Relaxed structures: amorphous SiO2/HfO2 with an oxide layer of 50% Te and 50% V

Each slab has the added oxide between SiO2 below and HfO2 above. Learned potentials melted, quenched and relaxed it. DFT then relaxed only its middle, for up to 12 steps.

A slab (Hf24O114Si24Te4V4), relaxed in r2SCAN:
170
Lattice="10.5 0 0 0 10.5 0 0 0 30" pbc="T T F"
O 6.674 5.241 5.258
O 9.338 4.465 5.399
O 5.724 2.921 5.503
O 8.583 6.984 5.488
O 5.652 0.36 5.632
O 3.814 4.537 5.714
O 0.122 8.522 5.73
O 7.84 9.416 5.726
O 0.932 2.723 5.775
Si 8.158 5.497 5.888
O 5.369 8.294 5.878
O 1.144 0.239 5.973
Si 5.435 4.437 5.957
O 3.397 1.702 6.066
O 3.029 6.829 6.095
Si 9.041 8.372 6.144
Si 5.002 1.686 6.249
Si 6.322 9.556 6.292
Si 0.051 3.935 6.353
Si 1.845 1.586 6.475
O 1.177 5.092 6.575
O 2.973 9.179 6.62
Si 1.333 9.261 6.577
Si 2.759 5.348 6.676
Si 4.019 7.942 6.71
O 5.596 4.886 7.519
O 8.157 5.403 7.516
O 9.838 3.473 7.748
O 5.412 1.902 7.794
O 8.956 8.503 7.766
O 6.14 9.698 7.91
O 1.737 1.59 8.095
O 4.577 7.365 8.147
O 0.969 8.95 8.133
O 3.217 5.222 8.259
Si 8.679 4.283 8.566
Si 4.744 5.787 8.572
O 9.903 0.354 8.828
Si 9.995 9.21 8.779
O 7.448 3.324 9.024
Si 6.185 2.312 9.168
Si 0.75 1.173 9.359
Si 5.749 10.077 9.403
O 4.145 10.37 9.351
O 6.646 0.88 9.788
O 9.241 5.156 9.768
O 5.436 5.64 9.967
O 0.112 2.32 10.342
O 5.163 2.955 10.263
O 9.845 8.744 10.311
O 1.734 0.302 10.356
O 5.984 8.966 10.566
Si 3.281 0.004 10.721
Si 8.988 5.388 11.331
Si 5.782 5.608 11.532
O 4.049 1.138 11.589
O 3.554 9.117 11.567
O 7.395 5.42 11.667
O 9.714 6.711 11.829
Si 10.395 2.736 11.902
Si 9.683 8.31 11.857
Si 5.059 8.569 11.856
V 4.949 2.649 12.046
O 9.843 4.242 12.053
O 5.168 6.98 12.09
O 4.965 4.43 12.278
O 6.573 2.353 12.53
O 8.259 8.776 12.485
O 1.353 2.653 12.581
O 9.207 1.929 12.7
O 0.389 8.891 12.807
O 5.694 9.128 13.264
Si 7.91 2.49 13.537
O 3.859 2.551 13.527
Si 2.304 2.893 13.87
V 7.21 8.387 13.867
O 8.087 3.919 14.24
O 2.421 4.49 14.224
O 7.074 6.754 14.281
O 2.367 9.639 14.373
O 9.624 7.299 14.543
O 7.438 1.361 14.615
O 1.788 7.074 14.714
Te 0.576 8.62 14.708
O 1.658 2.118 15.111
Hf 8.682 5.673 15.171
O 7.622 9.219 15.218
V 1.774 5.52 15.445
Te 3.428 0.094 15.597
O 9.919 0.268 15.606
O 0.185 5.052 15.673
Te 8.171 0.621 16.186
O 4.116 9.242 16.692
Hf 0.581 1.722 16.814
O 9.011 2.346 16.766
O 3.941 2.377 16.915
O 2.717 5.556 16.876
O 2.101 0.245 17.01
O 8.289 5.951 16.998
Te 5.391 3.502 17.062
O 6.561 2.134 17.544
O 1.565 2.894 17.988
O 10.055 1.035 18.61
Hf 3.37 9.352 18.633
O 4.447 4.094 18.739
O 4.657 7.6 18.705
O 2.073 7.866 18.68
O 4.559 0.656 18.834
O 9.571 4.106 18.784
O 7.052 4.251 18.758
Hf 3.056 6.192 18.797
Hf 8.328 2.475 18.876
O 8.14 7.976 18.895
Hf 8.361 5.794 19.03
O 7.523 0.344 19.101
Hf 3.047 2.12 19.083
O 2.141 0.251 19.578
V 8.171 9.394 19.79
O 1.785 5.248 19.86
Hf 5.72 0.699 20.406
Hf 0.429 0.845 20.401
O 6.818 2.427 20.42
Hf 0.303 4.166 20.399
Hf 5.722 4.184 20.392
O 6.811 6.013 20.41
Hf 5.538 7.568 20.464
O 1.585 2.501 20.564
O 4.312 9.337 20.714
O 9.581 9.622 20.732
O 4.322 2.384 20.791
O 9.462 2.366 20.785
O 9.474 5.731 20.771
O 4.268 5.927 20.755
O 6.855 9.248 20.876
O 0.163 0.642 22.496
O 5.411 0.634 22.491
O 5.405 4.137 22.486
O 0.156 4.151 22.493
O 5.412 7.633 22.494
O 0.164 7.657 22.503
O 2.881 0.641 22.688
O 8.132 0.641 22.692
O 2.876 4.14 22.679
O 8.128 4.147 22.686
O 2.882 7.643 22.691
O 8.134 7.645 22.698
Hf 3.992 2.391 22.968
Hf 9.242 2.396 22.973
Hf 3.996 5.89 22.97
Hf 9.246 5.895 22.982
Hf 3.997 9.391 22.975
Hf 9.25 9.396 22.987
Hf 1.409 0.644 24.081
Hf 6.658 0.639 24.079
Hf 1.408 4.144 24.076
Hf 6.654 4.14 24.075
Hf 1.414 7.645 24.086
Hf 6.659 7.638 24.083
O 0.108 2.403 24.447
O 5.357 2.39 24.445
O 5.361 5.883 24.448
O 2.552 2.395 24.498
O 7.799 2.392 24.498
O 0.115 5.899 24.456
O 2.558 5.89 24.497
O 7.804 5.888 24.507
O 0.114 9.403 24.467
O 2.557 9.396 24.503
O 5.362 9.387 24.452
O 7.804 9.392 24.509

A slab (Hf24O114Si24Te4V4), relaxed in r2SCAN:
170
Lattice="10.5 0 0 0 10.5 0 0 0 30" pbc="T T F"
O 9.456 5.36 5.242
O 4.896 7.964 5.238
O 6.75 5.894 5.263
O 4.37 0.25 5.538
O 0.571 7.324 5.538
O 1.628 4.806 5.624
O 2.514 9.02 5.639
O 4.18 5.397 5.696
Si 5.356 6.507 5.857
O 6.089 2.103 6.005
O 3.513 2.834 5.983
Si 0.357 5.767 5.977
Si 4.083 9.208 5.962
O 0.042 10.028 5.992
Si 8.049 5.33 6.069
Si 1.043 8.726 6.199
Si 3.06 4.377 6.297
Si 4.574 1.642 6.356
O 7.927 3.803 6.577
O 8.487 1.21 6.774
Si 7.349 2.369 6.985
Si 9.803 0.37 7.196
O 8.207 6.273 7.389
O 5.62 6.753 7.439
O 4.476 9.098 7.543
O 0.142 5.611 7.598
O 1.114 8.47 7.791
O 0.369 1.413 7.901
O 2.906 4.525 7.92
O 4.504 1.344 7.961
O 9.441 9.755 8.325
Si 4.758 7.742 8.377
O 6.78 2.412 8.521
Si 9.351 6.058 8.503
O 3.315 7.041 8.543
Si 0.017 8.71 8.949
Si 2.94 5.593 9.13
Si 5.49 1.67 9.208
O 9.669 7.402 9.323
Si 0.37 1.782 9.471
O 8.856 5.025 9.647
O 0.264 3.357 9.815
O 5.502 7.963 9.785
O 1.592 5.841 9.999
O 6.125 0.438 10.072
O 9.54 1.118 10.145
O 4.09 5.162 10.184
O 0.877 9.178 10.221
O 1.661 1.254 10.29
O 4.593 2.459 10.303
Si 9.69 4.172 10.732
O 3.388 8.527 11.149
Si 4.953 8.109 11.311
Si 1.825 8.806 11.485
O 8.73 3.139 11.566
Si 1.32 5.949 11.609
Si 6.364 0.25 11.674
Si 9.147 1.553 11.656
O 10.47 5.083 11.829
Si 4.166 5.316 11.802
Si 1.621 1.149 11.921
Si 4.394 2.451 11.925
O 5.888 9.234 12.035
O 7.911 0.6 12.103
O 5.023 6.673 12.088
O 1.14 7.478 12.104
O 2.862 2.094 12.392
O 4.806 3.954 12.408
O 2.635 5.367 12.351
O 1.839 10.126 12.419
O 5.409 1.306 12.481
O 0.105 1.551 12.456
O 3.372 7.263 14.627
Te 7.795 4.402 14.666
O 8.637 6.197 14.694
O 7.27 2.373 14.8
O 9.588 3.739 14.959
O 4.515 2.798 15.093
O 0.698 7.262 15.189
O 9.813 0.759 15.358
O 2.324 4.802 15.49
Te 5.94 1.423 15.714
Te 0.15 2.35 15.741
V 2.34 6.669 15.683
Te 9.417 7.597 15.756
V 3.557 3.77 16.178
O 7.182 4.711 16.397
O 7.493 10.431 16.357
O 4.632 4.886 16.823
O 6.235 7.219 17.118
V 8.897 0.319 17.163
O 2.762 7.224 17.203
O 6.231 2.191 17.344
O 2.866 2.703 17.263
O 9.788 9.459 17.331
O 9.712 2.203 17.36
O 9.549 6.768 17.395
V 6.132 5.68 17.565
O 8.412 0.67 18.878
O 7.268 5.704 18.891
O 4.754 6.188 19.034
O 1.058 3.558 19.14
O 4.634 8.747 19.137
O 1.218 8.794 19.055
O 4.515 1.036 19.2
O 1.134 1.062 19.189
O 4.596 3.541 19.186
O 1.165 6.31 19.221
O 8.087 3.247 19.308
Hf 2.868 7.593 19.339
Hf 10.049 7.644 19.272
O 8.083 8.449 19.256
Hf 6.208 2.348 19.435
Hf 2.827 2.367 19.446
Hf 9.936 2.364 19.536
Hf 6.281 7.66 19.586
Hf 1.087 4.936 20.645
Hf 1.165 10.179 20.638
Hf 8.043 4.795 20.698
Hf 4.58 4.926 20.687
Hf 8.16 10.06 20.681
Hf 4.572 10.182 20.66
O 9.937 9.054 20.835
O 2.822 3.814 20.918
O 9.644 6.332 20.857
O 2.868 9.046 20.883
O 6.474 1.064 21.002
O 6.29 3.781 20.995
O 9.86 3.813 20.998
O 2.961 6.364 21.048
O 6.345 9.087 21.013
O 2.846 1.093 21.131
O 9.784 1.068 21.113
O 6.355 6.35 21.148
O 1.097 5.204 22.773
O 4.604 5.205 22.775
O 8.098 5.201 22.776
O 1.097 10.454 22.773
O 4.607 10.454 22.774
O 8.098 10.452 22.777
O 1.097 2.477 22.965
O 4.599 2.479 22.967
O 8.096 2.477 22.973
O 1.099 7.728 22.965
O 4.601 7.729 22.968
O 8.099 7.727 22.971
Hf 2.849 1.365 23.256
Hf 6.348 1.361 23.262
Hf 9.847 1.362 23.259
Hf 2.85 6.614 23.256
Hf 6.35 6.612 23.26
Hf 9.848 6.613 23.258
Hf 1.098 3.948 24.355
Hf 4.599 3.948 24.357
Hf 8.098 3.948 24.36
Hf 1.101 9.198 24.355
Hf 4.602 9.198 24.357
Hf 8.101 9.197 24.36
O 2.848 5.241 24.726
O 6.348 5.238 24.734
O 9.847 5.24 24.731
O 2.85 10.491 24.725
O 6.349 10.488 24.735
O 9.849 10.49 24.732
O 2.847 2.8 24.78
O 6.346 2.798 24.787
O 9.849 2.8 24.784
O 6.35 8.047 24.786
O 9.852 8.05 24.783
O 2.85 8.051 24.782

A slab (Hf24O114Si24Te4V4), relaxed in r2SCAN:
170
Lattice="10.5 0 0 0 10.5 0 0 0 30" pbc="T T F"
O 3.771 7.743 5.309
O 9.585 5.311 5.412
O 9.465 2.635 5.535
O 9.933 0.17 5.587
O 1.26 6.575 5.586
O 5.697 9.625 5.589
O 1.648 9.165 5.687
O 7.476 1.032 5.95
Si 2.315 7.725 6.005
O 9.752 8.157 5.965
O 6.062 6.858 6.08
Si 5.131 8.196 6.096
Si 10.224 6.617 6.15
Si 9.016 1.282 6.303
O 4.958 1.707 6.286
Si 9.757 3.975 6.34
Si 0.182 9.459 6.303
Si 6.038 0.501 6.412
O 5.662 4.224 6.654
O 0.708 3.971 7.057
Si 4.71 3.021 7.224
O 3.136 3.356 7.252
Si 5.891 5.716 7.254
O 8.655 4.036 7.529
O 2.402 7.455 7.615
O 9.818 6.382 7.722
O 4.741 8.423 7.667
O 9.345 1.273 7.924
O 0.458 9.829 7.878
O 6.136 0.165 7.972
Si 1.774 3.389 8.123
O 4.539 5.926 8.146
O 7.151 5.95 8.243
Si 8.667 5.42 8.363
Si 3.788 7.325 8.422
O 1.317 1.88 8.554
Si 0.189 0.711 8.712
O 5.104 2.772 8.768
O 1.974 4.5 9.375
Si 6.392 10.4 9.548
O 9.084 5.135 9.912
O 3.326 6.933 9.95
O 7.673 9.492 9.969
Si 5.907 2.69 10.137
O 6.767 1.345 10.153
O 0.102 0.398 10.253
O 6.874 3.939 10.262
O 2.631 1.211 10.392
Si 2.275 5.737 10.439
O 5.08 9.778 10.363
O 0.974 6.633 10.816
Si 8.192 4.404 11.053
O 9.851 8.555 11.083
V 1.592 0.471 11.301
O 1.871 9.2 11.264
O 4.912 2.712 11.42
Si 8.496 9.354 11.374
Si 0.774 8.027 11.608
O 8.926 3.079 11.688
O 2.723 5.139 11.899
Si 4.807 9.853 11.975
O 8.701 0.3 12.117
O 7.625 5.529 12.077
O 7.699 8.291 12.327
O 0.546 1.506 12.381
O 3.517 0.315 12.519
Si 9.422 1.727 12.484
O 5.91 0.357 12.627
O 4.693 8.407 12.692
O 2.872 2.755 12.936
Si 7.718 6.825 13.04
Te 4.628 1.876 13.094
O 0.813 7.876 13.224
Si 2.599 4.324 13.295
O 9.035 6.438 13.897
O 6.445 6.964 14.041
O 9.174 2.062 14.065
O 3.983 4.615 14.208
Si 5.204 7.993 14.186
O 1.371 4.491 14.308
V 10.263 7.466 14.634
Te 1.427 1.656 14.977
O 4.128 7.137 15.066
O 5.382 9.349 15.055
O 9.417 8.7 15.183
O 3.249 0.922 15.372
O 0.21 0.343 15.46
Te 8.549 0.828 15.495
V 4.241 5.505 15.671
O 7.346 2.308 15.873
O 0.516 6.651 15.919
V 4.36 10.29 16.213
O 5.742 5.017 16.32
Hf 0.745 4.687 16.414
O 1.349 2.71 16.513
O 9.297 4.371 16.534
O 2.932 5.42 16.726
Hf 7.491 3.961 17.006
O 3.413 9.386 17.101
O 5.454 0.625 17.226
O 9.113 0.982 17.277
O 1.047 4.707 18.444
O 7.557 2.628 18.712
O 7.239 5.071 18.685
O 1.054 7.516 18.767
O 7.268 7.823 18.814
O 4.171 2.562 18.895
O 4.304 5.157 18.967
Hf 2.469 6.146 19.031
O 4.131 7.607 18.951
Hf 5.835 1.362 19.096
Hf 9.151 1.14 19.232
Te 2.507 1.122 19.269
O 0.592 1.941 19.266
Hf 5.875 6.457 19.334
O 4.413 0.135 19.837
O 7.315 0.174 19.79
O 9.671 9.816 19.779
Hf 0.57 3.768 20.334
O 2.056 10.005 20.298
O 9.448 4.816 20.436
Hf 0.576 8.484 20.353
Hf 7.822 8.785 20.363
Hf 4.227 3.85 20.483
Hf 7.673 3.945 20.458
Hf 3.943 8.817 20.494
O 2.33 4.833 20.625
O 2.546 2.241 20.848
O 9.183 2.338 20.899
O 5.903 2.474 20.875
O 5.961 5.093 20.89
O 2.409 7.5 20.95
O 5.844 7.888 20.934
O 9.359 7.593 20.985
O 0.617 3.535 22.581
O 4.123 3.534 22.575
O 7.621 3.535 22.578
O 0.622 8.786 22.591
O 4.124 8.786 22.591
O 7.625 8.789 22.592
O 0.621 1.008 22.778
O 4.122 1.006 22.777
O 7.622 1.007 22.785
O 0.623 6.26 22.779
O 4.123 6.26 22.774
O 7.622 6.262 22.779
Hf 2.372 2.124 23.061
Hf 5.871 2.122 23.063
Hf 9.371 2.125 23.067
Hf 2.373 7.377 23.072
Hf 5.872 7.377 23.071
Hf 9.373 7.378 23.073
Hf 0.621 4.788 24.165
Hf 4.122 4.787 24.159
Hf 7.62 4.787 24.163
Hf 0.622 10.042 24.174
Hf 4.121 10.041 24.174
Hf 7.622 10.039 24.178
O 2.373 3.495 24.53
O 5.87 3.493 24.532
O 9.368 3.495 24.538
O 2.372 8.748 24.545
O 5.873 8.745 24.547
O 9.375 8.747 24.548
O 2.372 0.691 24.595
O 5.868 0.688 24.599
O 9.373 0.69 24.599
O 2.373 5.936 24.593
O 5.869 5.934 24.592
O 9.371 5.935 24.593

A slab (Hf24O114Si24Te4V4), relaxed in r2SCAN:
170
Lattice="10.5 0 0 0 10.5 0 0 0 30" pbc="T T F"
O 0.125 0.099 5.231
O 0.422 7.996 5.289
O 2.744 9.601 5.438
O 8.546 9.056 5.535
O 8.246 1.367 5.656
Si 1.164 9.407 5.697
O 7.656 3.997 5.84
O 8.871 6.288 5.798
Si 9.131 0.048 5.938
Si 9.46 7.758 6.019
O 4.395 0.877 6.388
O 6.388 6.367 6.375
O 4.925 8.612 6.453
Si 7.792 2.586 6.645
Si 7.702 5.45 6.574
Si 3.871 9.848 6.623
O 3.899 6.18 7.095
Si 5.206 7.167 7.136
O 3.931 3.467 7.199
O 6.352 2.299 7.299
O 1.158 9.436 7.309
Si 4.771 2.083 7.431
O 9.299 10.493 7.567
O 9.624 7.905 7.654
O 8.867 2.793 7.856
Si 3.706 4.853 8.031
Si 10.282 9.322 8.115
O 7.91 5.144 8.18
O 3.472 9.816 8.211
O 2.251 5.004 8.73
O 5.641 7.363 8.701
O 4.45 1.598 8.944
Si 8.786 3.986 8.967
O 10.251 4.565 9.195
O 4.719 5.063 9.34
Si 3.659 0.279 9.491
O 10.444 9.548 9.691
Si 1.155 4.834 9.895
Si 5.415 6.411 9.977
O 2.167 0.518 10.117
O 8.209 3.353 10.304
O 4.546 10.037 10.611
O 1.014 6.179 10.748
Si 1.106 9.953 10.744
O 6.725 5.974 10.828
O 1.465 3.615 10.926
O 4.531 7.388 10.946
O 1.908 8.571 11.024
O 3.668 2.517 11.737
Si 4.578 8.83 11.681
O 6.314 2.358 11.766
Si 7.811 2.952 11.801
Si 1.589 7.192 11.855
O 0.403 0.127 12.04
Si 2.245 3.103 12.227
O 8.761 1.73 12.353
Si 7.137 5.842 12.412
O 5.974 8.974 12.508
O 7.786 4.346 12.648
Si 4.992 2.466 12.687
O 2.793 6.551 12.692
O 8.312 6.897 12.775
O 0.367 7.641 12.832
O 3.479 9.137 12.863
O 8.884 9.475 12.943
Si 9.61 0.47 12.97
O 1.422 2.091 13.214
O 5.801 6.169 13.254
Si 9.375 7.957 13.327
O 4.913 1.058 13.51
O 2.451 4.187 13.453
O 4.968 3.729 13.653
Hf 4.075 5.543 13.937
Te 6.282 10.239 13.945
O 9.7 0.789 14.581
Te 3.027 9.259 14.721
V 1.538 3.007 14.784
O 0.129 3.673 15.002
O 9.554 7.867 14.966
O 3.508 7.417 15.108
O 4.84 9.728 15.174
O 6.998 8.455 15.272
O 7.006 0.841 15.76
O 4.972 5.316 15.943
O 1.676 1.652 15.951
O 2.71 3.995 16.023
V 8.333 8.153 16.187
Hf 9.047 1.149 16.409
O 4.993 2.484 16.572
V 4.228 4.076 16.817
O 3.019 9.152 16.903
Si 6.279 1.612 16.998
O 8.063 6.778 17.087
Te 4.308 7.717 17.097
O 8.68 9.745 17.059
O 7.615 2.583 17.197
O 10.173 2.562 17.43
O 3.125 6.388 17.696
Te 1.498 2.271 17.899
O 6.178 0.684 18.325
O 0.958 0.511 18.428
O 4.243 4.203 18.509
O 3.538 1.008 18.945
O 6.769 4.718 18.899
O 6.665 8.128 18.898
O 8.828 1.096 19.049
O 9.29 4.767 19.013
O 1.575 4.903 18.984
O 4.101 8.377 18.963
Hf 8.064 3.139 19.122
O 1.516 7.9 19.086
O 9.174 8.154 19.065
Hf 7.852 6.428 19.245
Hf 2.566 9.802 19.194
Hf 7.841 9.796 19.206
V 2.335 6.316 19.42
O 0.952 2.669 20.01
Hf 4.982 1.171 20.331
O 6.408 2.695 20.263
Hf 5.241 4.479 20.34
Hf 10.35 1.017 20.447
Hf 0.091 4.546 20.485
Hf 10.494 8.087 20.521
Hf 5.372 8.237 20.507
O 3.684 6.152 20.593
O 6.367 10.004 20.624
O 6.254 6.373 20.671
O 1.099 9.888 20.661
O 9.139 2.912 20.928
O 1.113 6.333 20.878
O 9.062 6.394 20.946
O 3.803 9.827 20.917
O 9.051 9.83 20.929
O 3.98 2.895 20.953
O 4.969 1.101 22.559
O 10.221 1.103 22.571
O 4.969 4.608 22.564
O 10.22 4.605 22.572
O 4.969 8.101 22.561
O 10.222 8.1 22.571
O 2.442 1.101 22.757
O 7.694 1.103 22.761
O 2.44 4.605 22.752
O 7.695 4.603 22.761
O 2.439 8.099 22.758
O 7.693 8.103 22.764
Hf 3.558 2.854 23.039
Hf 3.56 6.353 23.044
Hf 3.557 9.851 23.041
Hf 8.811 2.852 23.052
Hf 8.811 6.354 23.055
Hf 8.809 9.853 23.053
Hf 6.219 1.101 24.146
Hf 6.223 4.603 24.149
Hf 6.219 8.102 24.15
Hf 0.977 1.101 24.152
Hf 0.977 4.602 24.153
Hf 0.975 8.1 24.155
O 4.926 2.853 24.513
O 10.181 2.853 24.526
O 4.925 6.361 24.522
O 10.179 6.358 24.532
O 4.926 9.854 24.514
O 10.182 9.854 24.525
O 2.124 2.855 24.568
O 7.368 2.852 24.573
O 2.123 6.348 24.575
O 7.367 6.351 24.577
O 2.124 9.849 24.574
O 7.368 9.853 24.577

A slab (Hf24O114Si24Te4V4), relaxed in r2SCAN:
170
Lattice="10.5 0 0 0 10.5 0 0 0 30" pbc="T T F"
O 7.008 1.477 5.263
O 7.602 4.289 5.296
O 7.91 9.407 5.348
O 3.692 1.853 5.463
O 8.846 6.849 5.521
O 3.615 4.779 5.563
O 2.352 7.379 5.638
O 5.194 10.15 5.667
O 0.074 8.82 5.871
Si 6.789 10.482 5.907
Si 7.038 2.917 6.032
O 2.514 9.981 5.965
Si 9.007 8.393 6.074
Si 3.836 0.393 6.217
Si 3.943 3.288 6.217
Si 7.943 5.652 6.168
Si 2.973 6.073 6.386
Si 1.629 8.667 6.359
O 6.534 6.389 6.48
O 5.534 3.272 6.573
O 1.665 5.462 7.137
O 8.116 2.613 7.199
O 2.869 3.189 7.447
O 4.109 6.675 7.392
O 8.678 5.124 7.532
O 6.96 10.434 7.528
O 8.649 8.45 7.672
O 3.984 0.674 7.822
O 0.127 3.354 7.751
Si 5.672 6.67 7.811
Si 1.584 4.051 7.915
Si 9.042 3.619 8.046
O 1.655 8.47 7.985
Si 7.398 9.168 8.448
O 6.181 8.06 8.507
O 5.913 5.393 8.78
Si 3.616 0.579 9.35
O 1.802 4.386 9.528
O 8.789 3.395 9.604
Si 1.687 8.785 9.563
O 2.216 10.332 9.696
O 3.543 2.088 9.884
O 7.887 9.733 9.858
O 4.907 10.384 10.056
O 0.221 8.484 10.179
Si 5.761 5.329 10.412
O 2.783 7.914 10.375
O 5.213 3.865 10.889
O 4.874 6.591 10.912
Si 9.316 2.889 11.049
O 7.188 5.555 11.036
O 0.438 2.85 11.117
Si 1.557 4.023 11.094
Si 4.136 2.72 11.238
O 8.738 1.396 11.277
Si 8.164 10.386 11.315
Si 3.857 7.652 11.56
Si 10.062 8.116 11.641
O 9.23 6.745 11.739
Si 5.189 10.425 11.654
O 2.849 3.431 11.919
O 1.173 5.347 11.955
O 4.63 1.418 12.134
O 8.898 4.005 12.112
O 9.205 9.42 12.074
O 6.734 10.38 12.068
Si 8.265 5.508 12.228
O 4.443 9.066 12.173
O 0.837 7.926 12.609
O 3.173 6.895 12.825
Si 1.597 6.55 12.959
O 7.688 5.628 13.7
Te 2.094 1.144 14.093
O 0.651 2.327 14.349
O 1.265 6.187 14.511
O 1.232 10.115 14.683
O 9.49 4.272 14.882
O 5.692 4.555 14.994
O 9.666 8.291 14.982
V 7.627 4.61 15.291
O 8.937 0.378 15.552
O 3.056 1.816 15.557
V 10.159 9.664 15.602
Te 0.352 3.579 15.875
O 2.982 5.076 16.015
O 7.539 3.01 16.061
Te 2.156 6.774 16.109
O 5.778 0.792 16.39
V 4.711 4.592 16.365
O 7.803 5.634 16.464
O 3.544 9.981 16.625
V 4.156 0.943 16.852
Hf 7.886 1.289 17.027
O 10.015 2.458 17.114
O 4.825 3.104 17.186
O 5.219 5.89 17.238
O 0.776 6.351 17.232
O 0.245 9.402 17.194
O 7.669 9.711 17.553
Te 6.107 9.381 18.497
O 3.892 1.201 18.679
O 6.644 1.331 18.785
O 9.108 1.002 18.907
O 1.218 4.266 18.937
O 3.972 7.631 18.928
O 6.735 7.61 18.855
O 1.162 0.954 19.039
O 6.488 4.398 19.073
O 9.223 4.388 19.075
O 9.573 7.835 19.143
Hf 10.387 9.79 19.137
O 3.955 4.457 19.2
Hf 10.487 5.976 19.175
Hf 5.257 2.791 19.341
Hf 0.057 2.648 19.352
Hf 5.29 6.1 19.374
O 1.504 9.338 20.203
O 6.815 9.65 20.299
Hf 2.691 0.866 20.44
O 1.546 6.318 20.392
Hf 2.546 4.427 20.546
Hf 8.067 7.812 20.538
Hf 7.827 1.01 20.552
Hf 7.846 4.41 20.572
Hf 2.915 7.958 20.551
O 1.506 2.635 20.826
O 6.791 6.189 20.846
O 6.693 2.668 20.907
O 4.004 2.527 20.959
O 9.261 2.594 20.982
O 9.314 6.101 20.993
O 3.921 9.731 21.011
O 9.237 9.725 20.954
O 4.04 6.156 21.072
O 2.855 0.906 22.669
O 8.105 0.889 22.668
O 2.856 4.4 22.662
O 8.105 4.39 22.663
O 2.855 7.908 22.665
O 8.105 7.892 22.666
O 0.134 0.899 22.864
O 5.384 0.897 22.861
O 0.134 4.397 22.864
O 5.384 4.397 22.858
O 0.132 7.902 22.865
O 5.384 7.9 22.86
Hf 4.269 2.648 23.147
Hf 9.52 2.646 23.15
Hf 4.272 6.149 23.144
Hf 9.522 6.146 23.149
Hf 4.268 9.649 23.151
Hf 9.518 9.649 23.153
Hf 6.857 4.392 24.248
Hf 1.605 0.902 24.255
Hf 6.854 0.892 24.253
Hf 1.61 4.399 24.25
Hf 1.607 7.902 24.252
Hf 6.855 7.893 24.251
O 8.149 2.641 24.621
O 2.903 2.655 24.624
O 8.154 6.136 24.621
O 2.905 6.152 24.616
O 8.149 9.637 24.627
O 2.9 9.653 24.626
O 5.708 2.645 24.675
O 0.459 2.651 24.68
O 5.712 6.146 24.672
O 0.465 6.151 24.675
O 5.707 9.645 24.679
O 0.458 9.654 24.681
